Relaxed structures: amorphous Ge16As15S40Se29

A learned potential made each cell by melting and quenching, and DFT then relaxed it at 0 K.

A cell of the glass, with its volume free (As14Ge16S39Se28), relaxed in r2SCAN+rVV10:
97
Lattice="14.2845 0 0 0 14.2845 0 0 0 14.2845" pbc="T T T"
Se 5.023 10.989 0.219
Se 11.303 5.787 0.328
S 13.461 6.26 0.669
S 5.393 1.331 0.821
S 2.088 13.359 0.875
Ge 11.13 2.365 1.085
Ge 7.271 7.988 1.195
S 13.3 1.837 1.334
S 5.065 7.664 1.3
S 8.371 9.875 1.575
S 13.505 8.051 1.66
S 10.694 4.425 1.935
Ge 6.682 4.776 2.14
S 10.381 0.768 2.45
Ge 4.493 11.007 2.545
Se 4.407 4.715 2.765
S 7.852 6.553 2.821
S 2.307 10.418 2.815
Ge 2.6 13.607 3.018
Se 7.727 2.898 3.125
As 12.546 0.749 3.175
S 4.795 13.14 3.184
Se 12.236 11.473 3.419
Se 1.897 1.421 3.728
S 13.365 7.652 3.668
S 11.365 7.734 4.137
Se 5.89 9.803 4.093
S 1.679 11.875 4.122
Se 12.476 2.645 4.683
S 4.558 8.179 4.712
S 5.245 1.551 4.812
Ge 11.175 9.861 4.812
Ge 4.949 3.747 4.853
As 8.508 4.129 5.06
S 9.002 10.259 5.237
Ge 12.33 12.424 5.621
As 3.201 1.352 5.802
S 10.36 13.438 5.931
S 6.549 4.842 5.963
S 8.944 2.173 6.15
Se 3.013 3.727 6.211
S 13.904 13.858 6.242
As 12.519 1.381 6.744
As 3.857 9.013 6.711
S 12.318 10.433 6.685
S 1.598 9.263 6.799
Se 7.075 12.522 6.791
Se 0.662 7.286 6.889
As 9.335 11.683 6.995
Se 11.327 5.753 7.348
Se 14.247 2.923 7.457
Se 9.87 7.574 7.495
Se 4.116 6.811 7.633
Ge 7.869 2.327 8.086
S 5.822 1.418 8.28
As 2.001 6.212 8.577
Ge 7.062 13.884 8.73
As 10.505 4.048 8.843
Se 8.147 4.447 9.062
S 8.97 0.667 9.193
S 9.953 8.33 9.561
Ge 14.25 2.3 9.742
As 12.059 9.185 9.704
Se 11.622 11.572 10.133
S 1.579 0.764 10.174
S 12.257 1.509 10.339
S 0.555 13.323 10.323
Se 1.827 7.761 10.391
S 6.397 12.638 10.442
Se 4.742 5.009 10.49
Se 11.038 5.11 10.927
Se 0.448 4.274 11.039
Ge 3.67 6.739 11.55
Se 6.864 2.041 11.683
Ge 11.794 3.091 11.889
Se 12.204 8.358 11.97
S 4.989 8.476 12.131
S 8.39 10.327 12.246
Ge 6.208 14.093 12.167
Ge 12.496 11.741 12.326
As 9.091 12.474 12.283
S 3.978 13.993 12.297
As 3.182 3.555 12.389
Se 14.167 13.408 12.483
S 13.638 9.845 12.724
S 13.754 3.509 12.871
Se 10.179 2.039 13.241
As 5.523 2.902 13.463
Se 2.827 5.612 13.526
S 8.273 7.451 13.561
S 7.569 13.346 13.782
As 9.55 9.35 13.929
Se 10.844 12.291 13.97
Se 7.071 4.584 14.08
As 3.936 8.905 14.061
S 2.13 2.423 14.188
Ge 3.392 0.638 14.254

A cell of the glass, with its volume free (As16Ge16S41Se30), relaxed in r2SCAN+rVV10:
103
Lattice="14.221 0 0 0 14.221 0 0 0 14.221" pbc="T T T"
Se 6.444 0.748 0.169
As 10.95 13.729 0.256
S 13.813 2.546 0.405
Se 3.609 10.419 0.475
S 1.448 13.23 0.618
S 2.463 4.684 0.983
S 11.179 8.483 1.093
Se 9.799 4.971 1.196
S 5.258 9.38 1.476
As 11.753 10.687 1.513
As 8.029 6.525 1.594
As 3.429 12.644 1.57
Se 9.064 8.736 1.743
S 13.936 10.083 1.793
Se 9.32 12.747 1.804
Se 5.632 3.651 1.903
S 13.468 5.777 1.938
Ge 7.591 0.09 2.134
As 3.348 2.93 2.185
Ge 0.478 12.129 2.292
As 14.089 3.637 2.428
Se 4.422 7.669 2.654
Ge 11.483 5.252 2.841
Se 12.879 13.38 3.139
S 8.372 1.797 3.335
S 12.047 3.13 3.335
Se 6.099 12.941 3.412
Se 2.381 12.002 3.66
As 6.402 2.713 4.017
As 12.659 8.225 4.195
S 11.193 10.028 4.42
Se 3.059 3.67 4.469
Se 10.903 6.598 4.708
S 7.389 8.344 4.693
S 7.573 4.502 4.783
Ge 5.168 8.11 4.873
Ge 12.354 11.873 4.939
Se 7.556 12.249 5.112
Se 2.871 1.475 5.216
S 4.062 9.915 5.587
S 0.332 6.035 5.803
S 14.217 11.171 5.914
As 0.558 1.361 6.033
Se 4.497 6.368 6.349
Se 13.918 8.073 6.279
Se 11.29 13.478 6.363
Ge 6.491 5.102 6.639
As 13.019 4.513 6.664
Ge 7.965 8.322 6.839
Se 7.024 13.775 6.822
S 4.87 13.408 7.025
S 10.005 9.101 7.213
S 1.456 14.072 7.469
Se 0.616 3.187 7.562
S 8.084 6.262 7.7
Ge 4.716 10.012 7.701
S 6.068 3.225 7.764
Ge 14.204 12.448 7.764
S 10.036 3.346 7.937
S 6.884 9.817 8.06
S 12.056 12.787 8.312
S 12.706 5.71 8.54
S 4.424 12.093 8.521
S 3.588 8.714 9.13
S 0.904 11.041 9.199
S 3.379 1.935 9.371
Ge 9.853 9.466 9.443
As 10.864 4.833 9.498
As 9.644 1.971 9.712
Ge 4.918 3.559 9.697
As 5.18 7.214 9.781
S 3.734 5.46 9.856
Se 12.124 9.229 9.974
S 9.22 11.534 10.027
S 0.837 7.622 10.464
S 0.343 1.179 10.629
Se 8.727 7.762 10.656
Se 11.553 2.89 10.848
As 7.142 11.273 10.929
S 6.737 13.531 10.926
Ge 2.494 1.025 11.227
Ge 0.934 12.08 11.208
Se 8.412 3.445 11.267
Se 6.19 2.795 11.552
Se 3.106 12.973 11.57
S 0.988 4.31 11.724
Se 13.555 13.758 11.707
Ge 0.168 6.333 12.146
Se 5.046 8.018 12.122
As 1.914 8.873 12.064
Se 12.061 6.155 12.311
As 11.837 8.607 12.278
S 9.598 8.609 12.494
S 0.401 10.491 12.642
S 9.732 0.219 12.73
Ge 7.679 13.542 12.953
S 3.085 1.931 13.188
S 5.367 6.208 13.29
Se 7.629 11.241 13.333
Se 7.539 5.906 13.502
Ge 1.437 3.374 13.68
S 1.208 7.504 13.748
S 11.668 11.707 13.656

A cell of the glass, with its volume free (As14Ge16S39Se28), relaxed in r2SCAN+rVV10:
97
Lattice="14.0925 0 0 0 14.0925 0 0 0 14.0925" pbc="T T T"
Se 3.028 10.066 0.145
Ge 0.649 5.38 0.194
S 3.923 2.848 0.448
Se 0.367 3.012 0.404
As 7.704 13.96 0.353
Se 6.197 7.485 0.464
As 6.11 3.473 0.643
Se 13.926 11.514 0.631
S 9.93 13.532 0.841
Se 2.438 6.496 1.239
S 13.092 6.541 1.155
Se 6.547 10.817 1.234
Ge 2.02 11.717 1.494
S 3.214 13.655 1.454
Se 7.474 1.823 1.824
As 0.628 7.885 2.074
S 6.726 12.937 2.08
Ge 6.721 6.523 2.522
Se 5.529 4.479 2.769
S 8.909 6.212 2.764
Se 11.062 3.569 3.321
S 2.411 3.199 3.63
S 2.241 11.012 3.628
Se 9.177 9.802 3.681
Se 0.29 3.747 3.76
As 8.772 4.205 3.802
S 12.696 10.173 3.852
Se 5.561 8.003 3.955
As 2.476 1.04 4.406
Se 4.902 1.084 4.541
Ge 0.396 11.009 4.903
Ge 7.187 9.412 4.973
S 5.821 11.192 4.967
Ge 10.886 10.757 5.09
S 10.809 12.995 5.06
As 8.579 13.319 5.236
S 2.158 6.646 5.266
Ge 11.323 4.345 5.53
Ge 0.425 5.266 5.597
S 12.508 6.257 5.629
Se 8.694 1.564 5.761
S 14.084 12.997 5.886
S 9.217 4.847 6.015
S 4.804 4.323 6.473
S 2.227 1.431 6.632
Ge 4.349 2.132 6.596
As 9.795 8.017 6.645
Se 1.22 9.857 6.816
S 12.194 2.784 6.872
Ge 3.009 5.542 7.027
S 7.611 8.613 6.99
Se 5.911 12.104 6.973
S 10.938 9.947 7.151
Se 8.213 12.339 7.403
Ge 10.3 1.753 7.507
Ge 1.04 12.067 7.637
Se 1.041 4.459 7.737
S 5.577 1.268 8.271
S 2.959 13.022 8.344
S 11.134 13.964 8.384
S 3.737 7.033 8.515
Se 9.592 7.214 8.899
As 11.64 5.953 9.086
S 13.191 7.603 9.104
Se 9.103 2.919 9.208
S 13.917 12.321 9.477
S 6.338 4.638 9.806
S 3.272 11.583 9.766
Ge 5.231 2.703 9.934
S 3.163 3.566 10.107
Ge 4.286 5.526 10.066
Se 7.052 10.384 10.058
As 6.776 8.008 10.442
Se 1.324 9.202 10.55
Ge 10.755 0.264 10.556
S 10.461 2.453 10.883
Se 11.448 9.992 10.941
As 1.274 11.551 11.025
As 13.226 8.328 11.24
S 11.373 5.664 11.327
S 9.095 13.093 11.335
As 13.142 4.229 11.369
S 4.855 8.382 11.635
S 5.748 1.53 11.792
Se 5.879 11.411 11.777
S 0.753 5.589 12.043
S 4.09 6.508 12.044
Se 8.623 7.761 12.012
S 12.326 13.768 12.028
As 3.694 1.468 12.759
Ge 10.581 12.696 12.98
Se 7.534 6.092 13.187
Se 11.02 10.377 13.233
S 7.471 11.029 13.4
Se 12.369 3.362 13.523
S 4.265 13.565 13.79
As 0.713 9.323 14.08

A cell of the glass, with its volume free (As16Ge16S41Se30), relaxed in r2SCAN+rVV10:
103
Lattice="14.452 0 0 0 14.452 0 0 0 14.452" pbc="T T T"
Se 1.931 7.895 0.071
Se 8.833 10.305 0.055
S 6.414 0.399 0.395
Se 13.289 1.105 0.916
S 1.1 4.517 0.94
Se 5.987 3.568 1.126
S 9.774 13.919 1.073
Ge 11.977 13.609 1.235
S 11.953 4.858 1.286
As 4.937 13.3 1.256
S 5.44 7.282 1.374
S 0.187 10.489 1.421
Ge 3.246 6.957 1.834
S 3.654 10.686 1.823
S 11.294 9.526 2.117
Se 1.76 13.766 2.146
S 2.694 4.778 2.186
Ge 13.868 4.629 2.442
Ge 1.736 11.438 2.709
Se 6.711 12.317 2.656
Se 10.376 4.881 2.809
Ge 13.004 10.735 2.897
S 3.746 14.309 2.912
S 9.88 2.716 2.971
S 12.641 12.924 3.243
As 6.941 4.255 3.257
As 4.654 9.607 3.534
Se 13.961 2.764 3.937
S 14.098 6.286 3.911
Se 2.865 8.033 3.927
S 6.663 2.159 4.061
Se 10.382 9.177 4.095
S 9.412 11.194 4.352
S 5.328 5.274 4.52
Se 5.988 12.645 4.827
Se 13.598 9.863 4.983
Se 1.279 11.038 5.039
S 10.232 0.209 5.122
Se 6.469 7.07 5.07
As 10.132 2.447 5.189
Se 4.134 11.144 5.338
Ge 14.268 4.596 5.386
Se 7.749 2.658 5.889
As 7.969 10.579 5.999
Se 1.858 4.84 6.586
Se 12.483 4.61 6.943
As 11.574 0.06 6.969
S 11.618 12.255 7.035
As 7.547 6.229 7.111
Se 1.098 6.961 7.262
Se 9.624 9.223 7.262
Se 8.009 12.588 7.31
S 0.636 1.362 7.78
As 0.578 13.536 8.03
S 5.597 6.092 8.212
S 7.89 8.211 8.182
Se 4.337 2.463 8.436
Ge 13.623 6.083 8.377
As 10.005 12.341 8.661
S 10.138 0.183 8.76
S 0.778 10.292 8.838
S 12.202 7.69 8.898
S 2.658 13.488 8.951
Ge 2.425 1.254 9.133
S 7.443 3.287 9.288
Se 4.461 10.852 9.712
As 6.109 1.568 9.897
S 13.782 13.488 9.992
As 6.017 4.914 10.1
S 14.372 5.077 10.224
Se 10.658 4.062 10.37
Ge 2.409 9.932 10.365
Ge 14.139 11.361 10.518
Se 2.554 7.552 10.603
As 5.709 8.969 10.658
As 13.246 8.167 10.877
S 7.664 10.122 10.912
S 1.946 2.086 11.132
Se 7.6 6.494 11.107
Se 12.088 10.294 11.064
Ge 12.54 4.927 11.506
As 9.834 2.144 11.652
S 11.685 0.835 11.847
As 7.04 12.029 11.944
S 6.057 2.458 12.007
S 9.087 12.994 12.001
S 4.066 13.826 12.056
Se 1.343 10.995 12.207
S 11.988 6.963 12.33
As 2.014 0.318 12.549
Ge 3.479 7.484 12.781
S 4.136 5.343 12.943
S 5.082 9.021 12.866
S 13.556 3.733 13.107
Se 7.921 5.596 13.238
Ge 4.954 1.004 13.299
Ge 12.1 2.115 13.607
S 10.023 2.884 13.809
S 12.196 12.1 14.033
Ge 9.962 12.314 13.97
S 6.926 11.3 14.113
Se 2.94 1.76 14.276
Ge 5.817 5.596 14.389

A cell of the glass, with its volume free (As14Ge16S39Se28), relaxed in r2SCAN+rVV10:
97
Lattice="14.2327 0 0 0 14.2327 0 0 0 14.2327" pbc="T T T"
Se 8.825 7.673 0.235
Se 1.617 5.479 0.294
Se 6.587 4.768 0.354
S 3.41 8.438 0.547
S 8.325 11.065 0.551
Ge 13.672 4.739 0.82
Ge 10.484 11.486 0.813
S 12.064 6.228 1.171
S 1.572 11.49 1.24
Se 10.643 2.222 1.523
S 11.653 9.737 1.538
As 8.46 4.785 1.887
Ge 2.129 7.151 1.859
S 8.666 2.58 2.424
S 14.064 3.322 2.476
S 10.565 12.624 2.729
S 0.527 8.358 2.826
S 4.973 0.816 2.896
Se 4.775 3.003 2.928
Ge 1.759 10.225 3.069
Ge 12.033 2.93 3.321
Se 3.378 6.062 3.544
Se 4.08 9.923 3.487
As 11.342 10.648 3.593
Se 7.317 5.575 3.842
Se 1.805 0.582 4.103
Se 9.386 9.303 4.197
S 11.229 4.796 4.329
S 3.898 0.06 4.481
As 6.407 3.512 4.67
Se 12.218 1.094 4.788
Ge 3.856 7.989 4.831
S 0.937 11.362 4.812
S 1.543 2.364 5.435
S 9.9 4.003 5.646
S 5.879 7.89 5.843
S 5.176 4.643 6.21
Se 7.341 13.793 6.209
S 2.178 8.323 6.278
S 4.476 11.255 6.343
Ge 13.808 1.866 6.361
Ge 2.347 10.575 6.38
S 10.82 11.882 6.391
Ge 9.817 9.862 6.451
Se 4.523 2.92 7.375
Se 13.369 3.913 7.45
Ge 11.037 3.676 7.57
S 10.99 8.314 7.599
As 9.002 12.596 7.611
S 13.822 0.076 7.73
S 8.074 10.531 7.664
As 9.332 6.74 7.799
S 5.376 8.359 7.779
Se 10.165 1.518 8.185
As 6.631 0.124 8.444
Ge 4.071 12.011 8.416
Se 1.756 11.482 8.498
S 4.369 14.213 8.46
Se 6.47 2.52 8.673
Se 2.702 5.698 8.738
Ge 12.101 0.54 9.088
S 10.435 5.218 9.071
Se 6.087 6.758 9.124
As 2.343 8.022 9.43
Se 8.185 7.654 9.723
Se 14.157 8.247 9.725
Se 5.616 10.936 9.878
S 11.703 12.751 9.944
Se 1.998 1.92 10.232
S 12.717 1.918 10.724
As 2.457 5.095 11.07
As 0.25 0.604 11.309
S 8.473 12.234 11.281
S 4.546 4.285 11.507
Se 2.909 7.417 11.69
As 3.697 1.136 11.75
Ge 10.44 13.198 11.762
As 6.99 13.906 11.838
S 11.763 7.384 11.869
As 14.103 7.382 11.956
S 2.694 10.724 12.054
Ge 4.911 10.972 12.141
Se 10.05 1.264 12.232
S 9.6 4.568 12.945
S 4.022 3 13.002
As 7.836 6.036 12.981
Se 6.047 9.089 13.038
S 12.989 4.021 13.057
As 8.421 9.618 13.05
Ge 11.48 5.696 13.27
S 11.671 12.083 13.256
S 2.369 0.129 13.355
S 0.669 1.276 13.416
S 14.064 9.206 13.378
Se 5.469 12.886 13.435
Se 8.209 0.714 13.612
Ge 1.875 9.839 13.947

A cell of the glass, with its volume free (As16Ge16S41Se30), relaxed in r2SCAN+rVV10:
103
Lattice="14.2401 0 0 0 14.2401 0 0 0 14.2401" pbc="T T T"
S 2.34 12.439 0.133
Ge 0.422 13.535 0.116
Se 4.134 7.362 0.288
As 8.028 11.07 0.37
Se 1.366 8.65 0.572
As 4.835 9.708 0.554
Ge 0.379 2.794 0.762
Ge 3.694 14.118 0.846
S 5.662 13.04 1.028
S 12.458 2.844 1.388
Ge 12.034 0.668 1.511
Se 8.96 6.39 1.502
S 6.939 9.447 1.452
Se 13.571 9.498 1.532
Se 11.171 7.551 1.67
Se 10.068 11.152 1.705
S 13.88 13.871 2.211
Se 2.234 2.893 2.274
S 3.855 6.927 2.415
Se 2.856 0.74 2.882
Se 0.243 5.787 2.872
Ge 1.728 7.684 2.928
Se 10.233 9.211 3.012
S 10.472 0.528 3.113
S 5.962 3.961 3.493
S 7.219 2.381 3.638
Se 3.902 10.545 3.632
Se 0.195 9.502 3.717
S 11.341 4.906 4.032
As 11.417 13.023 4.212
Se 6.334 7.821 4.634
As 2.118 11.899 4.578
As 12.979 6.37 4.662
S 6.081 1.139 4.833
As 12.548 3.293 5.049
Se 2.547 7.278 5.342
Ge 4.261 8.851 5.257
S 6.008 4.496 5.493
S 8.37 10.437 5.526
S 13.03 14.021 5.493
Se 2.97 2.645 5.762
Se 9.305 6.845 5.799
Se 9.64 13.369 5.946
Se 3.691 13.232 6.018
S 13.618 4.86 6.285
Se 11.879 10.384 6.349
As 5.314 2.592 6.464
As 7.669 8.468 6.51
Se 1.265 10.742 6.516
Se 10.748 2.693 6.582
Ge 11.478 0.51 6.916
As 9.73 11.169 7.142
S 4.851 9.754 7.244
Ge 3.364 11.377 7.42
As 10.623 6.508 7.802
S 0.07 1.85 7.863
Ge 2.198 2.673 7.988
Se 13.952 7.803 8.377
Ge 12.25 9.41 8.48
S 1.914 4.801 8.609
S 7.23 13.544 8.585
As 1.969 13.784 8.731
S 5.663 5.225 8.844
Se 8.157 1.248 9.036
S 9.138 5.231 8.985
S 10.262 8.445 8.995
Se 11.67 14.056 9.124
As 5.881 7.451 9.25
S 3.347 1.328 9.326
S 3.214 12.053 9.53
Ge 3.677 5.427 9.839
S 6.986 10.536 9.774
S 3.703 7.643 9.897
As 13.539 1.27 9.951
S 12.774 10.95 10.044
S 12.559 4.771 10.123
Se 6.659 2.48 10.377
Ge 13.412 6.806 10.508
As 7.627 12.566 10.611
S 0.674 13.853 10.598
Ge 10.417 4.856 10.799
S 6.942 7.208 11.258
S 1.197 6.59 11.407
S 13.846 9.8 11.375
S 5.665 13.329 11.46
S 10.217 2.753 11.571
Ge 7.056 9.367 11.712
As 1.297 4.355 11.789
S 3.603 4.402 11.818
Se 12.372 8.271 12.082
Ge 8.083 2.584 12.267
S 10.122 6.315 12.437
S 5.178 10.177 12.623
Se 9.078 9.82 12.821
Se 12.936 12.321 13.289
Ge 6.105 0.009 13.424
S 0.71 1.299 13.377
S 7.48 4.309 13.539
S 8.209 0.731 13.551
S 4.358 1.413 13.604
Se 11.331 14.008 13.637
Se 0.695 4.933 14.048
As 9.63 4.794 14.143
